Relaxed structures from a DFT study of the (30-32) twin boundary in WC-type TaN

They can include metastable forms and reference structures, such as a clean host or a free molecule. Learned potentials proposed many of the starting structures, and made any amorphous part.

One form of the boundary (34 N and 34 Ta atoms), relaxed in r2SCAN:
68
Lattice="2.9365 0 0 0 10.0382 0 0 0 25.789" pbc="T T T"
N 0 6.555 0.419
Ta 1.468 8.221 0.408
N 1.468 0.286 1.13
Ta 0 1.973 1.137
N 0 4.092 1.862
Ta 1.468 5.757 1.907
Ta 0 9.515 2.593
N 1.468 7.829 2.668
N 0 1.595 3.282
Ta 1.468 3.275 3.319
N 1.468 5.343 4.083
Ta 0 7.041 4.167
Ta 1.468 0.785 4.708
N 0 9.283 4.699
N 1.468 2.849 5.382
Ta 0 4.378 5.635
N 0 6.374 6.102
Ta 0 9.335 6.765
Ta 1.468 1.971 7.355
Ta 1.468 6.856 7.364
N 0 3.545 7.607
N 1.468 10.004 8.172
Ta 1.468 4.383 8.897
N 0 6.094 8.929
Ta 0 0.572 9.595
N 1.468 2.275 9.645
Ta 1.468 6.928 10.399
N 0 8.572 10.488
Ta 0 3.088 11.096
N 1.468 4.789 11.086
N 0 1.002 11.833
Ta 1.468 9.366 11.85
Ta 0 5.579 12.566
N 1.468 7.251 12.577
Ta 1.468 1.818 13.303
N 0 3.483 13.314
Ta 0 8.065 14.031
N 1.468 9.752 14.024
Ta 1.468 4.282 14.801
N 0 5.947 14.757
Ta 0 0.523 15.487
N 1.468 2.209 15.562
Ta 1.468 6.763 16.213
N 0 8.444 16.176
N 1.468 4.695 16.977
Ta 0 2.997 17.062
N 0 0.755 17.593
Ta 1.468 9.253 17.603
N 1.468 7.189 18.276
Ta 0 5.66 18.529
N 0 3.664 18.997
Ta 0 0.703 19.659
Ta 1.468 8.067 20.25
Ta 1.468 3.182 20.258
N 0 6.493 20.502
N 1.468 0.034 21.066
N 0 3.944 21.824
Ta 1.468 5.656 21.791
N 1.468 7.763 22.539
Ta 0 9.466 22.489
Ta 1.468 3.11 23.294
N 0 1.466 23.383
N 1.468 5.249 23.98
Ta 0 6.95 23.99
Ta 1.468 0.672 24.745
N 0 9.036 24.728
N 1.468 2.787 25.472
Ta 0 4.46 25.46

One form of the boundary (34 N and 34 Ta atoms), relaxed in r2SCAN:
68
Lattice="2.9365 0 0 0 10.0382 0 0 0 26.0195" pbc="T T T"
N 1.468 1.444 0.732
Ta 0 3.117 0.723
N 0 5.215 1.448
Ta 1.468 6.889 1.443
Ta 0 0.645 2.204
N 1.468 9.011 2.175
N 0 2.725 2.941
Ta 1.468 4.406 2.923
N 1.468 6.526 3.614
Ta 0 8.195 3.624
N 0 0.243 4.4
Ta 1.468 1.908 4.421
N 1.468 4.144 5.047
Ta 0 5.706 5.058
N 0 7.837 5.713
Ta 1.468 9.404 5.851
Ta 1.468 4.406 7.213
N 0 2.911 7.283
Ta 1.468 1.579 7.564
Ta 0 7.122 7.709
N 1.468 8.727 7.961
N 0 5.182 8.58
Ta 0 9.506 9.354
N 1.468 1.059 9.534
Ta 1.468 5.722 10.023
N 0 7.419 10.065
Ta 0 1.996 10.83
N 1.468 3.632 10.877
Ta 1.468 8.204 11.537
N 0 9.89 11.553
Ta 0 4.446 12.267
N 1.468 6.116 12.253
Ta 1.468 0.654 13.001
N 0 2.323 12.989
Ta 0 6.921 13.733
N 1.468 8.594 13.742
Ta 1.468 3.149 14.453
N 0 4.823 14.457
N 1.468 1.027 15.185
Ta 0 9.393 15.214
Ta 1.468 5.632 15.933
N 0 7.314 15.951
Ta 0 1.843 16.633
N 1.468 3.512 16.624
Ta 1.468 8.13 17.43
N 0 9.795 17.41
Ta 0 4.332 18.068
N 1.468 5.894 18.057
N 0 2.201 18.723
Ta 1.468 0.634 18.86
Ta 1.468 5.633 20.223
N 0 7.127 20.292
Ta 1.468 8.459 20.573
Ta 0 2.916 20.719
N 1.468 1.311 20.97
N 0 4.857 21.59
Ta 0 0.532 22.364
N 1.468 8.979 22.544
Ta 1.468 4.316 23.032
N 0 2.62 23.075
Ta 0 8.042 23.84
N 1.468 6.406 23.887
Ta 1.468 1.834 24.546
N 0 0.148 24.563
N 1.468 3.922 25.263
Ta 0 5.592 25.276
N 0 7.715 25.999
Ta 1.468 9.384 26.01

The cleaved cell (34 N and 34 Ta atoms, net moment 4.3 μB), relaxed in r2SCAN:
68
Lattice="2.9365 0 0 0 10.0382 0 0 0 38.789" pbc="T T F"
Ta 1.45 1.894 7.027
N 2.918 3.439 7.106
Ta 2.918 8.178 7.718
N 1.45 9.859 7.719
Ta 1.45 4.411 8.318
N 2.918 6.111 8.404
Ta 2.918 0.598 9.144
N 1.45 2.285 9.133
Ta 1.45 6.856 9.845
N 2.918 8.528 9.828
Ta 2.918 3.105 10.573
N 1.45 4.761 10.552
N 2.918 0.997 11.326
Ta 1.45 9.353 11.317
Ta 2.918 5.567 12.043
N 1.45 7.242 12.029
Ta 1.45 1.815 12.779
N 2.918 3.475 12.787
Ta 2.918 8.062 13.484
N 1.45 9.742 13.486
N 2.918 5.947 14.219
Ta 1.45 4.279 14.272
Ta 2.918 0.519 14.953
N 1.45 2.204 15.031
N 2.918 8.442 15.633
Ta 1.45 6.763 15.674
N 1.45 4.696 16.442
Ta 2.918 2.996 16.534
N 2.918 0.752 17.058
Ta 1.45 9.251 17.062
N 1.45 7.191 17.735
Ta 2.918 5.661 17.989
N 2.918 3.669 18.468
Ta 2.918 0.695 19.126
Ta 1.45 3.177 19.73
Ta 1.45 8.069 19.707
N 2.918 6.5 19.96
N 1.45 0.036 20.524
Ta 1.45 5.664 21.245
N 2.918 3.968 21.269
Ta 2.918 9.476 21.948
N 1.45 7.772 21.995
Ta 1.45 3.108 22.717
N 2.918 1.463 22.836
N 1.45 5.256 23.423
Ta 2.918 6.958 23.44
Ta 1.45 0.681 24.204
N 2.918 9.045 24.187
N 1.45 2.779 24.934
Ta 2.918 4.448 24.891
N 2.918 6.563 25.633
Ta 1.45 8.24 25.651
N 1.45 0.291 26.407
Ta 2.918 1.966 26.395
N 2.918 4.085 27.088
Ta 1.45 5.748 27.086
N 1.45 7.841 27.855
Ta 2.918 9.538 27.88
N 2.918 1.587 28.617
Ta 1.45 3.269 28.559
N 1.45 5.374 29.245
Ta 2.918 7.024 29.304
N 2.918 9.235 29.983
Ta 1.45 0.8 30.117
N 1.45 3.042 30.704
Ta 2.918 4.482 30.692
N 2.918 6.476 31.397
Ta 2.918 8.313 31.762

The cleaved cell (34 N and 34 Ta atoms, net moment 0.9 μB), relaxed in r2SCAN:
68
Lattice="2.9365 0 0 0 10.0382 0 0 0 38.789" pbc="T T F"
Ta 0.003 0.63 6.962
N 1.471 2.172 7.045
N 0.003 8.583 7.648
Ta 1.471 6.898 7.655
Ta 0.003 3.14 8.259
N 1.471 4.835 8.353
N 0.003 1.017 9.069
Ta 1.471 9.363 9.072
Ta 0.003 5.575 9.792
N 1.471 7.248 9.759
Ta 1.471 1.841 10.512
N 0.003 3.491 10.511
Ta 0.003 8.076 11.24
N 1.471 9.762 11.242
Ta 1.471 4.29 12.018
N 0.003 5.961 11.968
Ta 0.003 0.538 12.697
N 1.471 2.219 12.775
Ta 1.471 6.776 13.422
N 0.003 8.457 13.383
N 1.471 4.709 14.189
Ta 0.003 3.011 14.28
N 0.003 0.768 14.801
Ta 1.471 9.267 14.809
N 1.471 7.205 15.482
Ta 0.003 5.674 15.738
N 0.003 3.681 16.215
Ta 0.003 0.714 16.87
Ta 1.471 3.194 17.48
Ta 1.471 8.083 17.453
N 0.003 6.515 17.708
N 1.471 0.05 18.267
N 0.003 3.984 19.019
Ta 1.471 5.682 18.995
N 1.471 7.786 19.74
Ta 0.003 9.491 19.69
Ta 1.471 3.133 20.472
N 0.003 1.486 20.579
N 1.471 5.275 21.18
Ta 0.003 6.973 21.189
Ta 1.471 0.698 21.939
N 0.003 9.06 21.923
N 1.471 2.808 22.678
Ta 0.003 4.479 22.657
N 0.003 6.574 23.406
Ta 1.471 8.244 23.389
N 1.471 0.31 24.114
Ta 0.003 1.997 24.126
N 0.003 4.115 24.861
Ta 1.471 5.778 24.89
N 1.471 7.853 25.633
Ta 0.003 9.532 25.565
N 0.003 1.62 26.275
Ta 1.471 3.298 26.323
N 1.471 5.378 27.084
Ta 0.003 7.092 27.146
Ta 1.471 0.782 27.682
N 0.003 9.273 27.694
N 1.471 2.909 28.402
Ta 0.003 4.466 28.59
N 0.003 6.507 29.099
Ta 0.003 9.31 29.826
Ta 1.471 1.881 30.239
Ta 1.471 6.76 30.453
N 1.471 0.057 30.967
N 0.003 3.084 31.113
N 0.003 5.817 31.712
Ta 1.471 4.349 31.827
